Relaxed surfaces of Si6Fe5Be4Os (P4/mmm)

Miller indices refer to the conventional cell with roughly a = 4.0 Å, c = 10.1 Å. A slab's termination, or an adsorbate's site, needn't be the most stable one. Unless it was free, the lattice is the bulk crystal's, which may come from another functional.

A (100) slab (12 Be, 15 Fe, 3 Os and 18 Si atoms), relaxed in PBEsol with the first 16 atoms held:
48
Lattice="3.9918 0 0 0 10.1246 0 0 0 24.3596" pbc="T T F"
Si 1.996 0 11.182
Fe 0 1.326 11.182
Be 1.996 2.357 11.182
Si 0 3.632 11.182
Os 1.996 5.062 11.182
Si 0 6.492 11.182
Be 1.996 7.768 11.182
Fe 0 8.799 11.182
Si 0 0 13.178
Fe 1.996 1.326 13.178
Be 0 2.361 13.178
Si 1.996 3.632 13.178
Fe 0 5.062 13.178
Si 1.996 6.492 13.178
Be 0 7.763 13.178
Fe 1.996 8.799 13.178
Be 1.996 2.395 7.122
Si 0 3.591 7.103
Si 0 6.534 7.103
Be 1.996 7.73 7.122
Si 1.996 0 7.152
Os 1.996 5.062 7.211
Fe 0 1.251 7.314
Fe 0 8.874 7.314
Si 1.996 3.669 9.148
Si 1.996 6.456 9.148
Si 0 0 9.245
Fe 1.996 1.344 9.207
Be 0 2.392 9.177
Fe 0 5.062 9.191
Be 0 7.733 9.177
Fe 1.996 8.781 9.207
Si 1.996 0 15.131
Fe 0 1.342 15.157
Be 1.996 2.387 15.208
Si 0 3.66 15.178
Os 1.996 5.062 15.161
Si 0 6.464 15.178
Be 1.996 7.738 15.208
Fe 0 8.783 15.157
Fe 1.996 1.265 17.068
Fe 0 5.062 17.073
Fe 1.996 8.86 17.068
Si 0 0 17.2
Be 0 2.445 17.208
Be 0 7.68 17.208
Si 1.996 3.68 17.306
Si 1.996 6.445 17.306

A (201) slab (24 Be, 30 Fe, 6 Os and 36 Si atoms), relaxed in PBEsol with the first 38 atoms held:
96
Lattice="3.9918 0 0 0 20.639 0 0 0 27.5345" pbc="T T F"
Fe 0 7.474 11.553
Fe 1.996 17.794 11.553
Si 1.996 8.775 11.809
Si 0 19.095 11.809
Fe 0 10.076 12.066
Fe 1.996 20.396 12.066
Be 0 0.773 12.266
Be 1.996 11.088 12.265
Si 1.996 2.02 12.512
Si 0 12.339 12.512
Fe 0 3.423 12.788
Os 1.996 13.742 12.788
Si 1.996 4.825 13.065
Si 0 15.145 13.065
Be 0 6.073 13.311
Be 1.996 16.396 13.311
Fe 1.996 7.088 13.511
Fe 0 17.408 13.511
Si 0 8.389 13.767
Si 1.996 18.709 13.767
Fe 1.996 9.69 14.024
Fe 0 20.01 14.024
Be 1.996 0.382 14.223
Be 0 10.706 14.224
Si 0 1.634 14.47
Si 1.996 11.953 14.47
Os 1.996 3.037 14.746
Fe 0 13.356 14.746
Si 0 4.439 15.023
Si 1.996 14.759 15.023
Be 1.996 5.691 15.27
Be 0 16.006 15.269
Fe 0 6.702 15.469
Fe 1.996 17.022 15.469
Si 1.996 8.003 15.725
Si 0 18.323 15.725
Fe 0 9.304 15.982
Fe 1.996 19.624 15.982
Si 0 6.154 7.375
Be 1.996 7.43 7.373
Fe 0 8.368 7.776
Si 1.996 9.648 7.842
Fe 0 10.768 8.289
Be 1.996 11.95 8.298
Si 0 13.102 8.501
Fe 0 4.478 8.94
Os 1.996 14.51 8.891
Si 1.996 5.563 9.032
Si 0 15.971 9.066
Be 1.996 17.137 9.313
Be 0 6.829 9.497
Fe 1.996 7.874 9.611
Fe 0 18.231 9.694
Si 1.996 19.488 9.779
Si 0 9.166 9.932
Fe 1.996 10.502 10.137
Fe 0 0.046 10.183
Be 1.996 1.161 10.26
Si 0 2.383 10.338
Be 0 11.534 10.321
Si 1.996 12.78 10.53
Os 1.996 3.798 10.792
Fe 0 14.138 10.837
Si 0 5.168 11.145
Si 1.996 15.512 11.062
Be 1.996 6.448 11.302
Be 0 16.759 11.329
Be 0 0.02 16.19
Be 1.996 10.331 16.228
Si 1.996 1.279 16.448
Si 0 11.583 16.435
Fe 0 2.611 16.696
Os 1.996 12.959 16.685
Si 0 14.327 16.964
Si 1.996 4.061 17.192
Be 1.996 15.553 17.232
Be 0 5.292 17.259
Fe 1.996 6.41 17.355
Fe 0 16.588 17.396
Si 1.996 17.912 17.607
Si 0 7.623 17.745
Fe 1.996 8.885 17.859
Fe 0 19.219 17.92
Be 1.996 20.221 18.104
Be 0 10.019 18.202
Si 0 0.874 18.376
Si 1.996 11.211 18.539
Fe 0 12.599 18.564
Os 1.996 2.053 18.685
Si 1.996 13.881 19.063
Be 0 15.082 19.193
Fe 1.996 16.286 19.257
Si 0 17.41 19.685
Fe 1.996 18.695 19.773
Be 0 19.626 20.169
Si 1.996 0.234 20.293

A (101) slab (12 Be, 15 Fe, 3 Os and 18 Si atoms), relaxed in PBEsol with the first 18 atoms held:
48
Lattice="3.9918 0 0 0 10.8832 0 0 0 26.3288" pbc="T T F"
Be 0 10.152 11.245
Be 1.996 5.03 11.371
Si 1.996 0.451 11.712
Fe 0 5.989 11.75
Fe 0 1.781 12.236
Si 1.996 7.223 12.236
Fe 0 8.456 12.722
Si 1.996 3.111 12.76
Be 1.996 9.416 13.101
Be 0 4.294 13.227
Fe 1.996 5.257 13.606
Si 0 10.602 13.568
Os 1.996 1.049 14.093
Si 0 6.491 14.093
Si 0 2.379 14.617
Fe 1.996 7.724 14.579
Be 0 8.687 14.959
Be 1.996 3.566 15.085
Si 0 5.414 7.409
Be 1.996 6.668 7.631
Fe 0 7.526 8.184
Si 1.996 8.767 8.48
Fe 0 3.497 8.649
Si 1.996 4.549 8.949
Fe 0 9.785 9.116
Be 1.996 0.018 9.367
Be 0 5.713 9.611
Si 0 1.182 9.664
Fe 1.996 6.713 9.913
Os 1.996 2.493 10.339
Si 0 7.923 10.456
Si 0 3.791 10.939
Fe 1.996 9.19 10.906
Fe 0 4.524 15.423
Si 1.996 9.904 15.442
Fe 0 0.306 15.937
Si 1.996 5.781 15.877
Fe 0 7 16.419
Si 1.996 1.629 16.658
Be 1.996 7.954 16.78
Be 0 2.792 16.94
Fe 1.996 3.91 17.214
Si 0 9.179 17.259
Si 0 4.927 17.845
Os 1.996 10.28 17.783
Fe 1.996 6.169 18.162
Be 0 7.023 18.702
Si 1.996 8.222 19.046

A (114) slab (24 Be, 30 Fe, 6 Os and 36 Si atoms), relaxed in PBEsol:
96
Lattice="5.6453 0 0 0 15.1653 0 0 0 24.0614" pbc="T T F"
Si 1.412 1.502 7.053
Si 4.233 1.502 7.053
Be 0 14.661 7.064
Be 2.823 14.659 7.075
Os 2.823 3.548 7.358
Si 1.295 5.392 7.38
Si 4.351 5.392 7.38
Be 0 7.415 7.431
Fe 1.423 9.118 7.427
Fe 4.222 9.118 7.427
Si 0 10.957 7.435
Si 2.823 10.969 7.433
Fe 0 3.494 7.47
Be 2.823 7.377 7.491
Fe 1.407 12.823 7.456
Fe 4.238 12.823 7.456
Si 1.42 14.455 8.993
Si 4.225 14.455 8.993
Os 0 1.272 9.131
Fe 2.823 1.283 9.14
Fe 1.399 6.953 9.143
Fe 4.246 6.953 9.143
Be 2.823 12.54 9.148
Be 2.823 5.231 9.245
Be 0 12.55 9.154
Si 1.438 3.28 9.276
Si 4.208 3.28 9.276
Be 0 5.164 9.327
Si 0 8.88 9.275
Si 2.823 8.88 9.287
Fe 1.408 10.794 9.381
Fe 4.237 10.794 9.381
Fe 1.418 4.828 11.024
Fe 4.227 4.828 11.024
Si 1.408 12.339 11.02
Si 4.237 12.339 11.02
Os 2.823 14.34 11.034
Si 1.4 1.176 11.132
Si 4.245 1.176 11.132
Si 0 6.747 11.101
Si 2.823 6.748 11.095
Be 0 10.429 11.064
Be 2.823 10.445 11.061
Fe 0 14.33 11.061
Be 0 3.104 11.16
Be 2.823 3.082 11.162
Fe 1.413 8.681 11.192
Fe 4.232 8.681 11.192
Fe 1.41 2.737 12.869
Fe 4.236 2.737 12.869
Be 0 8.336 12.899
Be 2.823 8.313 12.901
Si 1.423 10.242 12.93
Si 4.223 10.242 12.93
Be 0 0.972 13
Be 2.823 0.989 12.998
Si 0 4.669 12.967
Si 2.823 4.67 12.96
Fe 1.404 6.59 13.037
Fe 4.241 6.59 13.037
Os 0 12.242 13.027
Fe 2.823 12.252 13
Si 1.415 14.243 13.042
Si 4.231 14.243 13.042
Fe 1.414 0.623 14.681
Fe 4.231 0.623 14.681
Be 2.823 6.253 14.734
Si 0 2.537 14.774
Si 2.823 2.537 14.787
Be 0 6.187 14.816
Si 1.385 8.137 14.786
Si 4.26 8.137 14.786
Fe 1.424 4.465 14.919
Fe 4.222 4.465 14.919
Fe 0 10.135 14.921
Os 2.823 10.145 14.931
Be 0 14.043 14.914
Be 2.823 14.032 14.907
Si 1.403 12.128 15.068
Si 4.243 12.128 15.068
Si 0 0.448 16.629
Si 2.823 0.46 16.626
Fe 1.4 2.299 16.635
Fe 4.246 2.299 16.635
Be 0 4.041 16.57
Be 2.823 4.003 16.63
Fe 2.823 7.924 16.592
Fe 1.416 13.76 16.606
Fe 4.23 13.76 16.606
Si 1.528 6.025 16.682
Si 4.117 6.025 16.682
Os 0 7.869 16.703
Si 1.41 9.915 17.009
Si 4.235 9.915 17.009
Be 0 11.924 16.986
Be 2.823 11.922 16.997
